Relaxed structures: I4/m XeIF7(001) on Cm AlGa3N4(010) [wurtzite (11-20)]

2 cells of XeIF7(001) on 2 of AlGa3N4(010), with [1-10] along [101]; the film is strained by +4.4% and −2.0% in the plane and −0.2% along its normal. The learned potential PET-MAD placed the film on the substrate, for up to three pairs of terminations. DFT then relaxed up to 6 Å on each side of the interface, with the rest of the substrate held and the rest of the film rigid, and the same atoms of each slab alone.

The interface (24 Al, 112 F, 72 Ga, 16 I, 96 N and 16 Xe atoms), relaxed in r2SCAN+rVV10:
336
Lattice="0.0009 10.2742 0 -10.9508 0 0 0 0 56" pbc="T T F"
N -10.074 0.645 6.579
N -4.598 0.645 6.579
N -10.047 5.853 6.621
N -4.572 5.853 6.621
N -8.239 8.364 6.634
N -2.763 8.364 6.634
N -8.195 3.216 6.687
N -2.72 3.216 6.687
Ga -9.868 2.449 6.843
Ga -4.393 2.449 6.843
Ga -8.413 5.029 6.828
Ga -2.938 5.029 6.828
Ga -8.393 10.172 6.831
Ga -2.918 10.172 6.831
Al -9.858 7.612 6.862
Al -4.383 7.612 6.862
Ga -5.501 0.002 8.147
Ga -0.025 0.002 8.147
Ga -5.489 5.155 8.147
Ga -0.014 5.155 8.147
N -7.305 0.691 8.187
N -1.829 0.691 8.187
Al -7.286 2.589 8.179
Al -1.81 2.589 8.179
N -5.515 3.203 8.197
N -0.04 3.203 8.197
N -7.301 5.781 8.189
N -1.826 5.781 8.189
Ga -7.281 7.72 8.158
Ga -1.806 7.72 8.158
N -10.914 8.324 8.212
N -5.439 8.324 8.212
Ga -8.213 0.014 9.804
Ga -2.738 0.014 9.804
N -10.051 0.633 9.767
N -4.576 0.633 9.767
Ga -10.031 2.582 9.805
Ga -4.556 2.582 9.805
N -8.167 3.173 9.786
N -2.692 3.173 9.786
Ga -8.22 5.136 9.798
Ga -2.744 5.136 9.798
N -10.042 5.814 9.773
N -4.567 5.814 9.773
Al -10.029 7.716 9.804
Al -4.553 7.716 9.804
N -8.237 8.336 9.78
N -2.762 8.336 9.78
N -7.292 0.689 11.361
N -1.817 0.689 11.361
Al -7.297 2.587 11.361
Al -1.822 2.587 11.361
N -5.51 3.205 11.361
N -0.035 3.205 11.361
Ga -10.941 5.158 11.361
Ga -5.465 5.158 11.361
N -7.299 5.774 11.361
N -1.823 5.774 11.361
Ga -7.298 7.718 11.361
Ga -1.823 7.718 11.361
N -10.909 8.312 11.361
N -5.434 8.312 11.361
Ga -5.475 10.273 11.361
Ga 0.001 10.273 11.361
Ga -8.204 0.021 12.942
Ga -2.728 0.021 12.942
N -10.037 0.637 12.942
N -4.562 0.637 12.942
Ga -10.037 2.581 12.942
Ga -4.561 2.581 12.942
N -8.172 3.175 12.942
N -2.697 3.175 12.942
Ga -8.213 5.136 12.942
Ga -2.737 5.136 12.942
N -10.03 5.827 12.942
N -4.554 5.827 12.942
Al -10.035 7.724 12.942
Al -4.559 7.724 12.942
N -8.247 8.342 12.942
N -2.772 8.342 12.942
N -7.292 0.689 14.522
N -1.817 0.689 14.522
Al -7.297 2.587 14.522
Al -1.822 2.587 14.522
N -5.51 3.205 14.522
N -0.035 3.205 14.522
Ga -10.941 5.158 14.522
Ga -5.465 5.158 14.522
N -7.299 5.774 14.522
N -1.823 5.774 14.522
Ga -7.298 7.718 14.522
Ga -1.823 7.718 14.522
N -10.909 8.312 14.522
N -5.434 8.312 14.522
Ga -5.475 10.273 14.522
Ga 0.001 10.273 14.522
Ga -8.204 0.021 16.103
Ga -2.728 0.021 16.103
N -10.037 0.637 16.103
N -4.562 0.637 16.103
Ga -10.037 2.581 16.103
Ga -4.561 2.581 16.103
N -8.172 3.175 16.103
N -2.697 3.175 16.103
Ga -8.213 5.136 16.103
Ga -2.737 5.136 16.103
N -10.03 5.827 16.103
N -4.554 5.827 16.103
Al -10.035 7.724 16.103
Al -4.559 7.724 16.103
N -8.247 8.342 16.103
N -2.772 8.342 16.103
N -7.292 0.689 17.684
N -1.817 0.689 17.684
Al -7.297 2.587 17.684
Al -1.822 2.587 17.684
N -5.51 3.205 17.684
N -0.035 3.205 17.684
Ga -10.941 5.158 17.684
Ga -5.465 5.158 17.684
N -7.299 5.774 17.684
N -1.823 5.774 17.684
Ga -7.298 7.718 17.684
Ga -1.823 7.718 17.684
N -10.909 8.312 17.684
N -5.434 8.312 17.684
Ga -5.475 10.273 17.684
Ga 0.001 10.273 17.684
Ga -8.202 0.021 19.268
Ga -2.727 0.024 19.269
N -10.033 0.64 19.259
N -4.559 0.64 19.26
Ga -10.038 2.584 19.267
Ga -4.558 2.583 19.265
N -8.178 3.18 19.253
N -2.698 3.177 19.263
Ga -8.211 5.138 19.27
Ga -2.734 5.134 19.27
N -10.027 5.824 19.263
N -4.551 5.823 19.262
Al -10.03 7.724 19.261
Al -4.556 7.724 19.261
N -8.243 8.344 19.26
N -2.769 8.346 19.257
Ga -5.477 0 20.831
Ga -0.001 0 20.829
N -7.298 0.682 20.845
N -1.821 0.682 20.845
Al -7.295 2.586 20.817
Al -1.814 2.587 20.84
N -5.501 3.203 20.838
N -0.023 3.205 20.839
Ga -10.947 5.153 20.83
Ga -5.471 5.154 20.829
Ga -7.291 7.721 20.831
Ga -1.816 7.72 20.822
N -10.903 8.313 20.829
N -5.428 8.314 20.829
N -7.306 5.774 20.852
N -1.832 5.774 20.852
N -10.028 0.652 22.428
N -4.554 0.653 22.433
N -8.185 3.192 22.402
N -2.695 3.187 22.425
N -10.028 5.833 22.434
N -4.554 5.834 22.434
Al -10.02 7.732 22.444
Al -4.552 7.736 22.447
N -8.245 8.346 22.426
N -2.779 8.357 22.416
Ga -8.218 0.019 22.473
Ga -2.737 0.032 22.475
Ga -10.034 2.591 22.471
Ga -4.537 2.591 22.462
Ga -8.224 5.146 22.479
Ga -2.753 5.138 22.477
Al -7.122 2.491 23.755
Ga -5.641 5.047 23.805
Ga -0.157 5.045 23.812
Ga -7.151 7.606 23.833
Ga -1.665 7.607 23.778
Ga -5.655 10.174 23.81
Ga -0.177 10.175 23.802
Al -1.699 2.523 23.891
N -10.94 8.358 23.927
N -5.458 8.359 23.933
N -7.293 0.731 23.986
N -1.808 0.723 23.986
N -5.503 3.233 23.978
N -0.027 3.231 23.987
N -7.321 5.783 24.042
N -1.84 5.803 24.025
F -2.737 3.187 25.368
F -8.351 8.458 25.47
F -3.634 1.504 26.88
F -4.413 4.002 26.901
F -9.183 6.687 26.922
F -1.132 2.293 26.952
F -1.926 4.782 26.993
F -6.673 7.534 26.952
F -10.019 9.192 27.031
F -7.52 10.028 27.103
I -2.789 3.137 27.329
I -8.351 8.338 27.354
F -2.022 1.264 29.438
F -4.617 2.404 29.411
F -3.65 4.988 29.419
Xe -5.576 5.696 29.447
F -7.491 6.409 29.448
Xe -5.544 0.551 29.456
Xe -0.096 0.572 29.5
F -1.007 3.824 29.452
Xe -0.084 5.689 29.471
F -10.137 7.556 29.472
F -6.465 8.983 29.476
F -9.128 10.156 29.506
F -8.306 3.106 30.695
F -2.825 8.252 30.695
I -2.825 3.132 31.623
I -8.307 8.267 31.624
F -3.781 1.518 31.951
F -1.191 2.215 31.968
F -4.468 4.043 31.95
F -1.875 4.746 31.957
F -9.25 6.647 31.954
F -6.672 7.345 31.96
F -9.95 9.169 31.963
F -7.355 9.883 31.952
F -9.247 1.501 32.231
F -6.663 2.208 32.218
F -9.937 4.029 32.209
F -7.354 4.732 32.209
F -3.774 6.641 32.223
F -1.186 7.347 32.219
F -4.461 9.168 32.203
F -1.884 9.875 32.216
I -8.302 3.12 32.55
I -2.826 8.257 32.55
F -2.834 3.136 33.469
F -8.309 8.273 33.469
Xe -5.555 0.581 34.722
Xe -0.097 0.554 34.729
F -7.466 1.3 34.726
F -10.156 2.371 34.738
F -6.469 3.882 34.736
F -9.131 4.957 34.705
Xe -5.572 5.691 34.729
Xe -0.079 5.718 34.722
F -1.99 6.437 34.726
F -4.68 7.508 34.738
F -0.993 9.019 34.736
F -3.655 10.094 34.705
F -2.838 3.124 35.967
F -8.313 8.261 35.967
I -8.305 3.113 36.885
I -2.829 8.25 36.885
F -9.159 1.442 37.19
F -6.6 2.337 37.206
F -10.001 3.905 37.211
F -7.451 4.783 37.206
F -3.683 6.58 37.19
F -1.124 7.475 37.206
F -4.525 9.042 37.211
F -1.975 9.92 37.206
F -3.667 1.446 37.476
F -1.125 2.35 37.461
F -4.526 3.901 37.483
F -1.985 4.799 37.486
F -9.142 6.583 37.476
F -6.6 7.487 37.461
F -10.001 9.038 37.483
F -7.46 9.936 37.486
I -2.826 3.12 37.805
I -8.301 8.257 37.805
F -8.309 3.136 38.724
F -2.833 8.273 38.724
Xe -5.572 0.554 39.985
Xe -0.08 0.581 39.978
F -1.991 1.3 39.982
F -4.681 2.371 39.993
F -0.994 3.882 39.991
F -3.655 4.957 39.961
Xe -5.555 5.718 39.978
Xe -0.097 5.691 39.985
F -7.465 6.437 39.982
F -10.156 7.508 39.993
F -6.469 9.019 39.991
F -9.13 10.094 39.961
F -8.313 3.124 41.223
F -2.838 8.261 41.223
I -2.829 3.113 42.141
I -8.304 8.25 42.141
F -3.787 1.492 42.472
F -1.177 2.207 42.491
F -4.476 4.029 42.464
F -1.881 4.737 42.484
F -9.262 6.629 42.472
F -6.652 7.344 42.491
F -9.951 9.166 42.464
F -7.355 9.875 42.484
F -9.271 1.493 42.767
F -6.666 2.2 42.752
F -9.962 4.035 42.757
F -7.347 4.743 42.767
F -3.795 6.63 42.767
F -1.19 7.337 42.752
F -4.486 9.173 42.757
F -1.871 9.88 42.767
I -8.312 3.12 43.084
I -2.836 8.257 43.084
F -2.84 3.114 44.021
F -8.315 8.251 44.021
Xe -0.107 0.541 45.249
Xe -5.582 5.679 45.249
Xe -5.582 0.551 45.257
F -7.496 1.225 45.266
F -10.181 2.37 45.262
F -6.453 3.851 45.269
F -9.151 4.998 45.27
Xe -0.106 5.688 45.257
F -2.021 6.362 45.266
F -4.705 7.507 45.262
F -0.977 8.988 45.269
F -3.675 10.135 45.27
I -8.317 3.105 47.551
I -2.841 8.242 47.551
F -9.148 1.403 47.839
F -10.017 3.938 47.847
F -7.492 4.809 47.828
F -3.672 6.54 47.839
F -4.541 9.075 47.847
F -2.016 9.947 47.828
F -6.606 2.29 47.854
F -1.13 7.427 47.854
F -8.317 3.11 49.406
F -2.841 8.247 49.406

The strained slab of I4/m XeIF7(001) alone (112 F, 16 I and 16 Xe atoms), relaxed in r2SCAN+rVV10:
144
Lattice="0.0009 10.2742 0 -10.9508 0 0 0 0 38.4" pbc="T T F"
F -2.827 3.11 7.211
F -8.292 8.242 7.215
F -4.522 3.906 8.75
F -3.611 1.396 8.769
F -1.107 2.307 8.755
F -2.02 4.819 8.752
F -9.081 6.533 8.774
F -6.58 7.447 8.762
F -9.999 9.041 8.776
F -7.493 9.957 8.76
I -2.814 3.108 9.039
I -8.287 8.245 9.045
Xe -5.556 0.539 11.284
Xe -0.064 0.561 11.299
F -1.96 1.27 11.305
F -4.668 2.355 11.296
F -0.968 3.879 11.279
F -3.661 4.972 11.294
Xe -5.556 5.687 11.295
Xe -0.081 5.695 11.275
F -7.451 6.399 11.299
F -10.138 7.507 11.28
F -6.448 9.002 11.285
F -9.118 10.122 11.297
F -8.289 3.102 12.544
F -2.812 8.248 12.543
I -2.816 3.119 13.47
I -8.29 8.255 13.471
F -3.767 1.504 13.801
F -1.179 2.206 13.814
F -4.457 4.028 13.798
F -1.864 4.736 13.787
F -9.238 6.641 13.814
F -6.653 7.344 13.819
F -9.931 9.164 13.804
F -7.339 9.872 13.794
F -9.238 1.495 14.077
F -6.651 2.2 14.064
F -9.929 4.023 14.053
F -7.34 4.727 14.066
F -3.763 6.631 14.084
F -1.173 7.34 14.068
F -4.452 9.161 14.056
F -1.863 9.862 14.062
I -8.29 3.113 14.398
I -2.814 8.25 14.398
F -2.822 3.129 15.317
F -8.297 8.266 15.317
Xe -0.085 0.547 16.577
Xe -5.544 0.574 16.57
F -7.454 1.293 16.575
F -10.144 2.364 16.586
F -6.458 3.875 16.584
F -9.119 4.95 16.553
Xe -5.56 5.684 16.577
Xe -0.068 5.711 16.57
F -1.978 6.43 16.575
F -4.668 7.501 16.586
F -0.982 9.012 16.584
F -3.643 10.087 16.553
F -2.826 3.117 17.816
F -8.301 8.254 17.816
I -8.293 3.106 18.733
I -2.817 8.243 18.733
F -9.148 1.436 19.038
F -3.672 6.573 19.038
F -6.588 2.33 19.054
F -9.99 3.898 19.059
F -7.439 4.776 19.054
F -1.113 7.468 19.054
F -4.514 9.035 19.059
F -1.963 9.913 19.054
F -3.656 1.439 19.325
F -1.113 2.343 19.31
F -4.514 3.894 19.331
F -1.973 4.792 19.334
F -9.131 6.576 19.325
F -6.588 7.48 19.31
F -9.989 9.031 19.331
F -7.448 9.929 19.334
I -2.815 3.113 19.654
I -8.29 8.25 19.654
F -8.297 3.129 20.572
F -2.822 8.266 20.572
Xe -5.561 0.547 21.833
Xe -0.068 0.574 21.826
F -1.979 1.293 21.83
F -4.669 2.364 21.841
F -0.982 3.875 21.84
F -3.644 4.95 21.809
Xe -5.543 5.711 21.826
Xe -0.085 5.684 21.833
F -7.454 6.43 21.83
F -10.144 7.501 21.841
F -6.457 9.012 21.84
F -9.119 10.087 21.809
F -8.302 3.117 23.071
F -2.826 8.254 23.071
I -2.818 3.106 23.989
I -8.293 8.243 23.989
F -3.776 1.484 24.32
F -1.165 2.2 24.339
F -4.464 4.021 24.312
F -1.869 4.731 24.332
F -9.251 6.622 24.32
F -6.64 7.337 24.339
F -9.939 9.159 24.312
F -7.344 9.868 24.332
F -9.259 1.486 24.615
F -6.654 2.193 24.601
F -9.95 4.029 24.605
F -7.335 4.736 24.615
F -3.783 6.623 24.615
F -1.178 7.33 24.601
F -4.474 9.166 24.605
F -1.86 9.873 24.615
I -8.301 3.113 24.932
I -2.825 8.25 24.932
F -2.829 3.107 25.869
F -8.304 8.244 25.869
Xe -5.571 0.544 27.105
Xe -0.096 0.534 27.098
F -7.485 1.218 27.114
F -10.169 2.363 27.11
F -6.441 3.844 27.117
F -9.139 4.991 27.118
Xe -5.571 5.672 27.098
Xe -0.095 5.681 27.105
F -2.009 6.355 27.114
F -4.693 7.5 27.11
F -0.965 8.981 27.117
F -3.663 10.128 27.118
I -8.305 3.098 29.399
I -2.829 8.235 29.399
F -9.137 1.396 29.687
F -6.595 2.283 29.702
F -10.005 3.931 29.695
F -7.48 4.802 29.676
F -3.661 6.533 29.687
F -1.119 7.42 29.702
F -4.53 9.068 29.695
F -2.004 9.94 29.676
F -8.305 3.103 31.254
F -2.829 8.24 31.254
